Relaxed structures from a DFT study of these cases:
- a 2-atom Au cluster on Pt(111)
- a single Au adatom on Pt(111)
- a 3-atom Au cluster on Pt(111)
- a 4-atom Au cluster on Pt(111)
- a 5-atom Au cluster on Pt(111)
- a 6-atom Au cluster on Pt(111)

They can include metastable forms and reference structures, such as a clean host or a free molecule. Learned potentials proposed many of the starting structures, and made any amorphous part.

A slab (Au3Pt64), relaxed in PBEsol with the first 32 atoms held:
67
Lattice="11.0829 0 0 5.5415 9.5981 0 0 0 25.2529" pbc="T T F"
Pt 1.386 0.799 1.996
Pt 4.156 0.799 1.996
Pt 6.927 0.799 1.996
Pt 9.698 0.799 1.996
Pt 2.771 3.199 1.996
Pt 5.542 3.199 1.996
Pt 8.312 3.199 1.996
Pt 11.083 3.199 1.996
Pt 4.156 5.599 1.996
Pt 6.927 5.599 1.996
Pt 9.698 5.599 1.996
Pt 12.469 5.599 1.996
Pt 5.542 7.998 1.996
Pt 8.312 7.998 1.996
Pt 11.083 7.998 1.996
Pt 13.853 7.998 1.996
Pt 2.771 1.6 4.258
Pt 5.542 1.6 4.258
Pt 8.312 1.6 4.258
Pt 11.083 1.6 4.258
Pt 4.156 4 4.258
Pt 6.927 4 4.258
Pt 9.698 4 4.258
Pt 12.469 4 4.258
Pt 5.542 6.399 4.258
Pt 8.312 6.399 4.258
Pt 11.083 6.399 4.258
Pt 13.853 6.399 4.258
Pt 6.927 8.799 4.258
Pt 9.698 8.799 4.258
Pt 12.469 8.799 4.258
Pt 15.239 8.799 4.258
Pt 2.771 0.001 6.493
Pt 5.543 0 6.493
Pt 8.318 0.006 6.506
Pt 11.079 0.006 6.506
Pt 4.157 2.402 6.493
Pt 6.933 2.404 6.49
Pt 9.699 2.4 6.5
Pt 12.464 2.404 6.49
Pt 5.549 4.802 6.506
Pt 8.312 4.801 6.5
Pt 11.085 4.801 6.5
Pt 13.848 4.802 6.506
Pt 4.157 7.2 6.499
Pt 6.93 7.193 6.506
Pt 9.698 7.194 6.49
Pt 12.467 7.193 6.507
Pt 4.159 5.506 8.715
Pt 5.625 8.047 8.715
Pt 13.774 8.048 8.715
Pt 1.413 0.829 8.772
Pt 4.159 0.802 8.775
Pt 6.905 0.83 8.771
Pt 9.7 0.882 8.805
Pt 2.761 3.166 8.772
Pt 5.556 3.166 8.772
Pt 8.319 3.204 8.777
Pt 11.081 3.203 8.777
Pt 6.999 5.561 8.805
Pt 9.7 5.597 8.777
Pt 12.4 5.56 8.805
Pt 8.351 8.008 8.772
Pt 11.049 8.008 8.772
Au 5.544 6.401 10.887
Au 13.857 6.401 10.886
Au 15.242 8.8 10.887

A slab (Au3Pt64), relaxed in RPBE with the first 32 atoms held:
67
Lattice="11.2939 0 0 5.6469 9.7808 0 0 0 25.7336" pbc="T T F"
Pt 1.412 0.815 2.034
Pt 4.235 0.815 2.034
Pt 7.059 0.815 2.034
Pt 9.883 0.815 2.034
Pt 2.824 3.26 2.034
Pt 5.647 3.26 2.034
Pt 8.471 3.26 2.034
Pt 11.294 3.26 2.034
Pt 4.235 5.705 2.034
Pt 7.059 5.705 2.034
Pt 9.883 5.705 2.034
Pt 12.706 5.705 2.034
Pt 5.647 8.15 2.034
Pt 8.471 8.15 2.034
Pt 11.294 8.15 2.034
Pt 14.117 8.15 2.034
Pt 2.824 1.631 4.339
Pt 5.647 1.631 4.339
Pt 8.471 1.631 4.339
Pt 11.294 1.631 4.339
Pt 4.235 4.076 4.339
Pt 7.059 4.076 4.339
Pt 9.883 4.076 4.339
Pt 12.706 4.076 4.339
Pt 5.647 6.521 4.339
Pt 8.471 6.521 4.339
Pt 11.294 6.521 4.339
Pt 14.117 6.521 4.339
Pt 7.059 8.966 4.339
Pt 9.883 8.966 4.339
Pt 12.706 8.966 4.339
Pt 15.529 8.966 4.339
Pt 2.813 0.015 6.63
Pt 5.66 0.015 6.631
Pt 8.472 0.013 6.633
Pt 11.294 0.012 6.633
Pt 1.412 2.443 6.628
Pt 4.236 2.448 6.615
Pt 7.059 2.443 6.628
Pt 9.883 2.454 6.626
Pt 5.648 4.895 6.612
Pt 8.471 4.885 6.624
Pt 11.293 4.885 6.624
Pt 14.116 4.894 6.612
Pt 7.066 7.343 6.606
Pt 12.698 7.343 6.606
Pt 15.529 7.342 6.612
Pt 9.883 7.351 6.606
Pt 4.237 0.822 8.938
Pt 9.884 0.755 8.897
Pt 2.839 3.284 8.936
Pt 5.633 3.285 8.936
Pt 8.449 3.338 8.932
Pt 11.318 3.338 8.933
Pt 4.236 5.712 8.938
Pt 7.048 5.737 8.935
Pt 12.718 5.738 8.934
Pt 9.883 5.75 8.929
Pt 5.661 8.127 8.928
Pt 14.105 8.128 8.928
Pt 8.48 8.156 8.938
Pt 11.286 8.156 8.938
Pt 1.472 0.811 8.984
Pt 7.001 0.811 8.985
Au 8.431 1.659 11.133
Au 11.337 1.656 11.133
Au 9.884 1.817 13.37

A slab (Au3Pt64), relaxed in PBEsol with the first 32 atoms held:
67
Lattice="11.0829 0 0 5.5415 9.5981 0 0 0 25.2529" pbc="T T F"
Pt 1.386 0.799 1.996
Pt 4.156 0.799 1.996
Pt 6.927 0.799 1.996
Pt 9.698 0.799 1.996
Pt 2.771 3.199 1.996
Pt 5.542 3.199 1.996
Pt 8.312 3.199 1.996
Pt 11.083 3.199 1.996
Pt 4.156 5.599 1.996
Pt 6.927 5.599 1.996
Pt 9.698 5.599 1.996
Pt 12.469 5.599 1.996
Pt 5.542 7.998 1.996
Pt 8.312 7.998 1.996
Pt 11.083 7.998 1.996
Pt 13.853 7.998 1.996
Pt 2.771 1.6 4.258
Pt 5.542 1.6 4.258
Pt 8.312 1.6 4.258
Pt 11.083 1.6 4.258
Pt 4.156 4 4.258
Pt 6.927 4 4.258
Pt 9.698 4 4.258
Pt 12.469 4 4.258
Pt 5.542 6.399 4.258
Pt 8.312 6.399 4.258
Pt 11.083 6.399 4.258
Pt 13.853 6.399 4.258
Pt 6.927 8.799 4.258
Pt 9.698 8.799 4.258
Pt 12.469 8.799 4.258
Pt 15.239 8.799 4.258
Pt 0.006 0.006 6.506
Pt 2.766 0.012 6.506
Pt 5.55 0.012 6.506
Pt 8.31 0.007 6.505
Pt 1.388 2.398 6.507
Pt 4.158 2.404 6.497
Pt 6.928 2.398 6.506
Pt 9.7 2.407 6.502
Pt 5.544 4.803 6.493
Pt 8.313 4.799 6.5
Pt 11.084 4.798 6.5
Pt 13.854 4.802 6.493
Pt 6.934 7.204 6.488
Pt 9.699 7.211 6.486
Pt 12.464 7.205 6.488
Pt 15.24 7.203 6.494
Pt 9.701 0.738 8.715
Pt 1.449 0.79 8.804
Pt 4.16 0.807 8.771
Pt 6.871 0.79 8.804
Pt 2.786 3.219 8.772
Pt 5.534 3.22 8.772
Pt 8.297 3.279 8.758
Pt 11.105 3.279 8.759
Pt 4.16 5.604 8.77
Pt 6.919 5.628 8.768
Pt 9.701 5.642 8.764
Pt 12.483 5.628 8.767
Pt 5.558 7.976 8.765
Pt 8.325 8.001 8.769
Pt 11.078 8.001 8.769
Pt 13.845 7.977 8.765
Au 8.284 1.626 10.879
Au 11.119 1.624 10.879
Au 9.701 1.865 13.042

A slab (Au4Pt64), relaxed in r2SCAN+rVV10 with the first 32 atoms held:
68
Lattice="11.1036 0 0 5.5518 9.616 0 0 0 25.3" pbc="T T F"
Pt 1.388 0.801 2
Pt 4.164 0.801 2
Pt 6.94 0.801 2
Pt 9.716 0.801 2
Pt 2.776 3.205 2
Pt 5.552 3.205 2
Pt 8.328 3.205 2
Pt 11.104 3.205 2
Pt 4.164 5.609 2
Pt 6.94 5.609 2
Pt 9.716 5.609 2
Pt 12.492 5.609 2
Pt 5.552 8.013 2
Pt 8.328 8.013 2
Pt 11.104 8.013 2
Pt 13.879 8.013 2
Pt 2.776 1.603 4.266
Pt 5.552 1.603 4.266
Pt 8.328 1.603 4.266
Pt 11.104 1.603 4.266
Pt 4.164 4.007 4.266
Pt 6.94 4.007 4.266
Pt 9.716 4.007 4.266
Pt 12.492 4.007 4.266
Pt 5.552 6.411 4.266
Pt 8.328 6.411 4.266
Pt 11.104 6.411 4.266
Pt 13.879 6.411 4.266
Pt 6.94 8.815 4.266
Pt 9.716 8.815 4.266
Pt 12.492 8.815 4.266
Pt 15.267 8.815 4.266
Pt 0.001 0.002 6.521
Pt 2.775 0.007 6.518
Pt 5.546 0.007 6.507
Pt 8.328 0.003 6.512
Pt 4.16 2.406 6.518
Pt 6.936 2.408 6.525
Pt 9.724 2.406 6.518
Pt 12.485 2.41 6.518
Pt 2.777 4.811 6.521
Pt 5.537 4.8 6.513
Pt 8.336 4.806 6.508
Pt 11.108 4.804 6.519
Pt 4.169 7.213 6.521
Pt 6.942 7.233 6.512
Pt 9.713 7.218 6.525
Pt 12.491 7.216 6.513
Pt 6.926 5.622 8.663
Pt 1.397 0.823 8.818
Pt 4.159 0.808 8.824
Pt 6.918 0.768 8.814
Pt 9.708 0.794 8.81
Pt 8.313 3.105 8.757
Pt 2.765 3.192 8.818
Pt 5.476 3.151 8.831
Pt 11.165 3.173 8.833
Pt 4.079 5.593 8.814
Pt 12.498 5.623 8.811
Pt 9.798 5.678 8.757
Pt 13.871 8.021 8.811
Pt 5.525 8.101 8.814
Pt 8.339 8.114 8.831
Pt 11.125 8.054 8.815
Au 9.704 4.019 10.924
Au 5.545 6.418 10.924
Au 6.91 3.999 10.955
Au 8.322 6.448 10.956

A slab (Au4Pt64), relaxed in r2SCAN+rVV10 with the first 32 atoms held:
68
Lattice="11.1036 0 0 5.5518 9.616 0 0 0 25.3" pbc="T T F"
Pt 1.388 0.801 2
Pt 4.164 0.801 2
Pt 6.94 0.801 2
Pt 9.716 0.801 2
Pt 2.776 3.205 2
Pt 5.552 3.205 2
Pt 8.328 3.205 2
Pt 11.104 3.205 2
Pt 4.164 5.609 2
Pt 6.94 5.609 2
Pt 9.716 5.609 2
Pt 12.492 5.609 2
Pt 5.552 8.013 2
Pt 8.328 8.013 2
Pt 11.104 8.013 2
Pt 13.879 8.013 2
Pt 2.776 1.603 4.266
Pt 5.552 1.603 4.266
Pt 8.328 1.603 4.266
Pt 11.104 1.603 4.266
Pt 4.164 4.007 4.266
Pt 6.94 4.007 4.266
Pt 9.716 4.007 4.266
Pt 12.492 4.007 4.266
Pt 5.552 6.411 4.266
Pt 8.328 6.411 4.266
Pt 11.104 6.411 4.266
Pt 13.879 6.411 4.266
Pt 6.94 8.815 4.266
Pt 9.716 8.815 4.266
Pt 12.492 8.815 4.266
Pt 15.267 8.815 4.266
Pt 0.002 0.002 6.512
Pt 2.782 0.007 6.524
Pt 5.546 0.016 6.515
Pt 8.324 0.006 6.506
Pt 1.396 2.41 6.516
Pt 4.157 2.404 6.535
Pt 6.932 2.405 6.507
Pt 9.721 2.406 6.521
Pt 2.785 4.799 6.513
Pt 5.555 4.804 6.517
Pt 8.316 4.806 6.514
Pt 11.11 4.805 6.515
Pt 4.167 7.209 6.507
Pt 6.937 7.207 6.52
Pt 9.718 7.217 6.508
Pt 12.499 7.209 6.522
Pt 9.708 5.529 8.717
Pt 8.248 8.057 8.738
Pt 11.185 8.061 8.74
Pt 1.362 0.819 8.806
Pt 6.959 0.824 8.818
Pt 9.697 0.777 8.818
Pt 4.18 0.864 8.847
Pt 11.04 3.124 8.793
Pt 2.825 3.185 8.824
Pt 5.562 3.202 8.824
Pt 8.29 3.171 8.81
Pt 4.179 5.614 8.808
Pt 6.864 5.568 8.834
Pt 12.569 5.654 8.764
Pt 5.524 8.019 8.812
Pt 13.931 8.048 8.813
Au 12.429 4.011 10.908
Au 8.323 6.385 10.918
Au 9.754 8.778 10.932
Au 11.095 6.364 10.994

A slab (Au4Pt64), relaxed in r2SCAN+rVV10 with the first 32 atoms held:
68
Lattice="11.1036 0 0 5.5518 9.616 0 0 0 25.3" pbc="T T F"
Pt 1.388 0.801 2
Pt 4.164 0.801 2
Pt 6.94 0.801 2
Pt 9.716 0.801 2
Pt 2.776 3.205 2
Pt 5.552 3.205 2
Pt 8.328 3.205 2
Pt 11.104 3.205 2
Pt 4.164 5.609 2
Pt 6.94 5.609 2
Pt 9.716 5.609 2
Pt 12.492 5.609 2
Pt 5.552 8.013 2
Pt 8.328 8.013 2
Pt 11.104 8.013 2
Pt 13.879 8.013 2
Pt 2.776 1.603 4.266
Pt 5.552 1.603 4.266
Pt 8.328 1.603 4.266
Pt 11.104 1.603 4.266
Pt 4.164 4.007 4.266
Pt 6.94 4.007 4.266
Pt 9.716 4.007 4.266
Pt 12.492 4.007 4.266
Pt 5.552 6.411 4.266
Pt 8.328 6.411 4.266
Pt 11.104 6.411 4.266
Pt 13.879 6.411 4.266
Pt 6.94 8.815 4.266
Pt 9.716 8.815 4.266
Pt 12.492 8.815 4.266
Pt 15.267 8.815 4.266
Pt 5.554 0.006 6.52
Pt 8.322 0.006 6.52
Pt 4.168 2.407 6.508
Pt 6.938 2.4 6.521
Pt 9.708 2.407 6.508
Pt 12.49 2.406 6.509
Pt 2.781 4.809 6.52
Pt 5.546 4.81 6.521
Pt 8.329 4.809 6.521
Pt 11.094 4.808 6.52
Pt 4.165 7.205 6.52
Pt 6.938 7.205 6.508
Pt 9.71 7.205 6.52
Pt 12.489 7.212 6.512
Pt 8.327 9.615 6.509
Pt 16.652 9.615 6.509
Pt 12.486 5.517 8.731
Pt 11.02 8.056 8.731
Pt 13.952 8.056 8.731
Pt 1.382 0.799 8.805
Pt 4.133 0.825 8.804
Pt 9.735 0.825 8.804
Pt 6.934 0.884 8.832
Pt 2.78 3.168 8.804
Pt 5.551 3.206 8.809
Pt 8.317 3.206 8.809
Pt 11.088 3.168 8.804
Pt 4.231 5.565 8.832
Pt 6.934 5.602 8.809
Pt 9.637 5.565 8.832
Pt 5.581 8.02 8.804
Pt 8.287 8.02 8.804
Au 11.027 6.367 10.918
Au 13.945 6.368 10.918
Au 12.486 8.894 10.918
Au 12.485 7.209 12.991

A slab (Au4Pt64), relaxed in r2SCAN+rVV10 with the first 32 atoms held:
68
Lattice="11.1036 0 0 5.5518 9.616 0 0 0 25.3" pbc="T T F"
Pt 1.388 0.801 2
Pt 4.164 0.801 2
Pt 6.94 0.801 2
Pt 9.716 0.801 2
Pt 2.776 3.205 2
Pt 5.552 3.205 2
Pt 8.328 3.205 2
Pt 11.104 3.205 2
Pt 4.164 5.609 2
Pt 6.94 5.609 2
Pt 9.716 5.609 2
Pt 12.492 5.609 2
Pt 5.552 8.013 2
Pt 8.328 8.013 2
Pt 11.104 8.013 2
Pt 13.879 8.013 2
Pt 2.776 1.603 4.266
Pt 5.552 1.603 4.266
Pt 8.328 1.603 4.266
Pt 11.104 1.603 4.266
Pt 4.164 4.007 4.266
Pt 6.94 4.007 4.266
Pt 9.716 4.007 4.266
Pt 12.492 4.007 4.266
Pt 5.552 6.411 4.266
Pt 8.328 6.411 4.266
Pt 11.104 6.411 4.266
Pt 13.879 6.411 4.266
Pt 6.94 8.815 4.266
Pt 9.716 8.815 4.266
Pt 12.492 8.815 4.266
Pt 15.267 8.815 4.266
Pt 0.001 0.001 6.511
Pt 2.779 0 6.521
Pt 5.553 0.015 6.513
Pt 8.326 0 6.522
Pt 1.389 2.405 6.511
Pt 4.164 2.402 6.518
Pt 6.942 2.401 6.518
Pt 9.716 2.406 6.511
Pt 5.553 4.809 6.499
Pt 8.332 4.811 6.518
Pt 11.104 4.812 6.521
Pt 13.877 4.811 6.518
Pt 6.943 7.216 6.518
Pt 9.705 7.207 6.513
Pt 12.504 7.207 6.513
Pt 15.265 7.216 6.518
Pt 11.104 8.015 8.662
Pt 1.373 0.811 8.807
Pt 9.731 0.811 8.807
Pt 4.136 0.883 8.808
Pt 6.968 0.883 8.809
Pt 2.777 3.207 8.808
Pt 5.552 3.234 8.803
Pt 8.327 3.207 8.808
Pt 11.104 3.19 8.807
Pt 9.66 5.546 8.808
Pt 12.547 5.546 8.808
Pt 4.188 5.597 8.803
Pt 6.915 5.596 8.803
Pt 5.552 8.014 8.808
Pt 8.244 7.998 8.808
Pt 13.963 7.999 8.809
Au 11.103 6.348 10.916
Au 9.66 8.846 10.916
Au 12.546 8.847 10.917
Au 11.103 8.014 13.021

A slab (Au4Pt64), relaxed in RPBE with the first 32 atoms held:
68
Lattice="11.2939 0 0 5.6469 9.7808 0 0 0 25.7336" pbc="T T F"
Pt 1.412 0.815 2.034
Pt 4.235 0.815 2.034
Pt 7.059 0.815 2.034
Pt 9.883 0.815 2.034
Pt 2.824 3.26 2.034
Pt 5.647 3.26 2.034
Pt 8.471 3.26 2.034
Pt 11.294 3.26 2.034
Pt 4.235 5.705 2.034
Pt 7.059 5.705 2.034
Pt 9.883 5.705 2.034
Pt 12.706 5.705 2.034
Pt 5.647 8.15 2.034
Pt 8.471 8.15 2.034
Pt 11.294 8.15 2.034
Pt 14.117 8.15 2.034
Pt 2.824 1.631 4.339
Pt 5.647 1.631 4.339
Pt 8.471 1.631 4.339
Pt 11.294 1.631 4.339
Pt 4.235 4.076 4.339
Pt 7.059 4.076 4.339
Pt 9.883 4.076 4.339
Pt 12.706 4.076 4.339
Pt 5.647 6.521 4.339
Pt 8.471 6.521 4.339
Pt 11.294 6.521 4.339
Pt 14.117 6.521 4.339
Pt 7.059 8.966 4.339
Pt 9.883 8.966 4.339
Pt 12.706 8.966 4.339
Pt 15.529 8.966 4.339
Pt 5.638 0.006 6.605
Pt 8.468 0.004 6.61
Pt 4.234 2.45 6.619
Pt 7.058 2.455 6.634
Pt 9.883 2.453 6.627
Pt 12.692 2.454 6.619
Pt 2.828 4.894 6.622
Pt 5.639 4.885 6.626
Pt 8.471 4.891 6.627
Pt 11.288 4.887 6.627
Pt 4.24 7.333 6.624
Pt 7.059 7.346 6.627
Pt 9.874 7.332 6.634
Pt 12.702 7.337 6.61
Pt 5.647 9.776 6.622
Pt 8.467 9.78 6.619
Pt 7.035 5.719 8.837
Pt 1.419 0.834 8.939
Pt 4.229 0.819 8.947
Pt 7.038 0.779 8.939
Pt 9.876 0.804 8.934
Pt 2.811 3.247 8.939
Pt 8.455 3.161 8.919
Pt 12.713 5.72 8.934
Pt 9.961 5.77 8.92
Pt 11.315 8.189 8.94
Pt 14.104 8.16 8.936
Pt 5.574 3.203 8.973
Pt 11.348 3.23 8.975
Pt 4.15 5.693 8.957
Pt 5.618 8.232 8.957
Pt 8.485 8.243 8.974
Au 9.882 4.076 11.143
Au 5.613 6.54 11.143
Au 7.016 4.061 11.17
Au 8.462 6.565 11.171

A slab (Au4Pt64), relaxed in PBEsol with the first 32 atoms held:
68
Lattice="11.0829 0 0 5.5415 9.5981 0 0 0 25.2529" pbc="T T F"
Pt 1.386 0.799 1.996
Pt 4.156 0.799 1.996
Pt 6.927 0.799 1.996
Pt 9.698 0.799 1.996
Pt 2.771 3.199 1.996
Pt 5.542 3.199 1.996
Pt 8.312 3.199 1.996
Pt 11.083 3.199 1.996
Pt 4.156 5.599 1.996
Pt 6.927 5.599 1.996
Pt 9.698 5.599 1.996
Pt 12.469 5.599 1.996
Pt 5.542 7.998 1.996
Pt 8.312 7.998 1.996
Pt 11.083 7.998 1.996
Pt 13.853 7.998 1.996
Pt 2.771 1.6 4.258
Pt 5.542 1.6 4.258
Pt 8.312 1.6 4.258
Pt 11.083 1.6 4.258
Pt 4.156 4 4.258
Pt 6.927 4 4.258
Pt 9.698 4 4.258
Pt 12.469 4 4.258
Pt 5.542 6.399 4.258
Pt 8.312 6.399 4.258
Pt 11.083 6.399 4.258
Pt 13.853 6.399 4.258
Pt 6.927 8.799 4.258
Pt 9.698 8.799 4.258
Pt 12.469 8.799 4.258
Pt 15.239 8.799 4.258
Pt -0.001 -0.001 6.503
Pt 2.768 0.004 6.5
Pt 5.535 0.005 6.49
Pt 8.31 0.001 6.494
Pt 4.152 2.401 6.5
Pt 6.922 2.402 6.508
Pt 9.704 2.401 6.503
Pt 12.461 2.405 6.5
Pt 2.772 4.801 6.503
Pt 5.527 4.791 6.499
Pt 8.32 4.796 6.495
Pt 11.085 4.794 6.503
Pt 4.16 7.197 6.506
Pt 6.928 7.216 6.499
Pt 9.694 7.203 6.508
Pt 12.467 7.201 6.494
Pt 6.913 5.608 8.65
Pt 8.297 3.102 8.738
Pt 9.775 5.663 8.738
Pt 1.392 0.818 8.778
Pt 4.151 0.804 8.783
Pt 6.908 0.767 8.779
Pt 9.693 0.79 8.774
Pt 5.471 3.146 8.804
Pt 2.759 3.187 8.778
Pt 11.136 3.17 8.807
Pt 4.076 5.584 8.789
Pt 12.475 5.611 8.775
Pt 11.103 8.034 8.779
Pt 13.845 8.005 8.776
Pt 5.516 8.077 8.789
Pt 8.325 8.088 8.804
Au 6.899 3.996 10.928
Au 9.675 4.014 10.896
Au 5.546 6.398 10.895
Au 8.302 6.427 10.929

A slab (Au4Pt64), relaxed in RPBE with the first 32 atoms held:
68
Lattice="11.2939 0 0 5.6469 9.7808 0 0 0 25.7336" pbc="T T F"
Pt 1.412 0.815 2.034
Pt 4.235 0.815 2.034
Pt 7.059 0.815 2.034
Pt 9.883 0.815 2.034
Pt 2.824 3.26 2.034
Pt 5.647 3.26 2.034
Pt 8.471 3.26 2.034
Pt 11.294 3.26 2.034
Pt 4.235 5.705 2.034
Pt 7.059 5.705 2.034
Pt 9.883 5.705 2.034
Pt 12.706 5.705 2.034
Pt 5.647 8.15 2.034
Pt 8.471 8.15 2.034
Pt 11.294 8.15 2.034
Pt 14.117 8.15 2.034
Pt 2.824 1.631 4.339
Pt 5.647 1.631 4.339
Pt 8.471 1.631 4.339
Pt 11.294 1.631 4.339
Pt 4.235 4.076 4.339
Pt 7.059 4.076 4.339
Pt 9.883 4.076 4.339
Pt 12.706 4.076 4.339
Pt 5.647 6.521 4.339
Pt 8.471 6.521 4.339
Pt 11.294 6.521 4.339
Pt 14.117 6.521 4.339
Pt 7.059 8.966 4.339
Pt 9.883 8.966 4.339
Pt 12.706 8.966 4.339
Pt 15.529 8.966 4.339
Pt 2.824 -0.001 6.612
Pt 5.652 0.002 6.632
Pt 8.463 0.002 6.632
Pt 4.24 2.449 6.611
Pt 7.058 2.438 6.629
Pt 9.875 2.449 6.611
Pt 12.705 2.447 6.613
Pt 2.827 4.895 6.632
Pt 5.639 4.894 6.629
Pt 8.476 4.894 6.629
Pt 11.288 4.895 6.632
Pt 4.233 7.33 6.632
Pt 7.058 7.329 6.611
Pt 9.882 7.33 6.632
Pt 12.705 7.336 6.627
Pt 16.938 9.78 6.612
Pt 1.409 0.815 8.943
Pt 4.205 0.842 8.939
Pt 9.907 0.842 8.939
Pt 2.831 3.223 8.939
Pt 11.281 3.223 8.939
Pt 5.649 3.263 8.946
Pt 8.463 3.263 8.946
Pt 12.703 5.614 8.893
Pt 7.057 5.699 8.946
Pt 5.682 8.16 8.939
Pt 8.431 8.16 8.939
Pt 11.213 8.196 8.893
Pt 14.194 8.196 8.892
Pt 7.056 0.894 8.989
Pt 4.302 5.665 8.989
Pt 9.811 5.665 8.989
Au 11.218 6.477 11.139
Au 14.19 6.477 11.138
Au 12.704 9.051 11.138
Au 12.704 7.335 13.279

A slab (Au4Pt64), relaxed in PBEsol with the first 32 atoms held:
68
Lattice="11.0829 0 0 5.5415 9.5981 0 0 0 25.2529" pbc="T T F"
Pt 1.386 0.799 1.996
Pt 4.156 0.799 1.996
Pt 6.927 0.799 1.996
Pt 9.698 0.799 1.996
Pt 2.771 3.199 1.996
Pt 5.542 3.199 1.996
Pt 8.312 3.199 1.996
Pt 11.083 3.199 1.996
Pt 4.156 5.599 1.996
Pt 6.927 5.599 1.996
Pt 9.698 5.599 1.996
Pt 12.469 5.599 1.996
Pt 5.542 7.998 1.996
Pt 8.312 7.998 1.996
Pt 11.083 7.998 1.996
Pt 13.853 7.998 1.996
Pt 2.771 1.6 4.258
Pt 5.542 1.6 4.258
Pt 8.312 1.6 4.258
Pt 11.083 1.6 4.258
Pt 4.156 4 4.258
Pt 6.927 4 4.258
Pt 9.698 4 4.258
Pt 12.469 4 4.258
Pt 5.542 6.399 4.258
Pt 8.312 6.399 4.258
Pt 11.083 6.399 4.258
Pt 13.853 6.399 4.258
Pt 6.927 8.799 4.258
Pt 9.698 8.799 4.258
Pt 12.469 8.799 4.258
Pt 15.239 8.799 4.258
Pt 2.771 0 6.493
Pt 5.545 0.006 6.506
Pt 8.307 0.006 6.506
Pt 11.081 -0.001 6.493
Pt 4.16 2.402 6.492
Pt 6.926 2.395 6.505
Pt 9.693 2.402 6.492
Pt 12.468 2.401 6.494
Pt 2.777 4.8 6.507
Pt 5.537 4.802 6.505
Pt 8.316 4.802 6.505
Pt 11.075 4.801 6.506
Pt 4.158 7.192 6.506
Pt 6.926 7.194 6.492
Pt 9.694 7.192 6.506
Pt 12.468 7.199 6.501
Pt 12.467 5.513 8.717
Pt 11.007 8.042 8.717
Pt 13.927 8.042 8.717
Pt 1.384 0.8 8.774
Pt 4.131 0.824 8.774
Pt 9.72 0.824 8.774
Pt 6.925 0.876 8.811
Pt 2.779 3.167 8.774
Pt 5.544 3.202 8.777
Pt 8.307 3.202 8.776
Pt 11.072 3.167 8.774
Pt 4.221 5.561 8.811
Pt 6.926 5.594 8.776
Pt 9.631 5.561 8.811
Pt 5.573 8.007 8.774
Pt 8.278 8.007 8.774
Au 11.024 6.365 10.897
Au 13.911 6.366 10.897
Au 12.467 8.865 10.897
Au 12.468 7.199 12.973

A slab (Au5Pt64), relaxed in r2SCAN+rVV10 with the first 32 atoms held:
69
Lattice="11.1036 0 0 5.5518 9.616 0 0 0 25.3" pbc="T T F"
Pt 1.388 0.801 2
Pt 4.164 0.801 2
Pt 6.94 0.801 2
Pt 9.716 0.801 2
Pt 2.776 3.205 2
Pt 5.552 3.205 2
Pt 8.328 3.205 2
Pt 11.104 3.205 2
Pt 4.164 5.609 2
Pt 6.94 5.609 2
Pt 9.716 5.609 2
Pt 12.492 5.609 2
Pt 5.552 8.013 2
Pt 8.328 8.013 2
Pt 11.104 8.013 2
Pt 13.879 8.013 2
Pt 2.776 1.603 4.266
Pt 5.552 1.603 4.266
Pt 8.328 1.603 4.266
Pt 11.104 1.603 4.266
Pt 4.164 4.007 4.266
Pt 6.94 4.007 4.266
Pt 9.716 4.007 4.266
Pt 12.492 4.007 4.266
Pt 5.552 6.411 4.266
Pt 8.328 6.411 4.266
Pt 11.104 6.411 4.266
Pt 13.879 6.411 4.266
Pt 6.94 8.815 4.266
Pt 9.716 8.815 4.266
Pt 12.492 8.815 4.266
Pt 15.267 8.815 4.266
Pt 2.784 0.005 6.523
Pt 11.109 0.017 6.505
Pt 4.163 2.41 6.509
Pt 6.943 2.406 6.513
Pt 9.725 2.414 6.519
Pt 12.49 2.421 6.516
Pt 5.551 4.812 6.523
Pt 8.34 4.812 6.519
Pt 11.102 4.808 6.535
Pt 13.879 4.812 6.522
Pt 6.957 7.209 6.505
Pt 9.73 7.203 6.516
Pt 12.495 7.211 6.522
Pt 15.251 7.203 6.511
Pt 11.108 9.614 6.509
Pt 13.882 9.614 6.523
Pt 5.55 8.013 8.665
Pt 4.222 0.836 8.824
Pt 6.913 0.808 8.819
Pt 9.633 0.846 8.76
Pt 1.48 0.856 8.767
Pt 2.794 3.216 8.82
Pt 5.543 3.18 8.819
Pt 8.321 3.202 8.809
Pt 11.122 3.266 8.841
Pt 6.936 5.517 8.76
Pt 4.101 5.558 8.835
Pt 9.777 5.596 8.841
Pt 12.494 5.612 8.826
Pt 11.121 8.025 8.82
Pt 13.803 7.986 8.835
Pt 8.421 8.066 8.767
Au 11.12 1.589 10.947
Au 8.323 6.433 10.947
Au 5.531 6.41 10.959
Au 6.987 8.843 11.029
Au 15.255 8.798 10.959
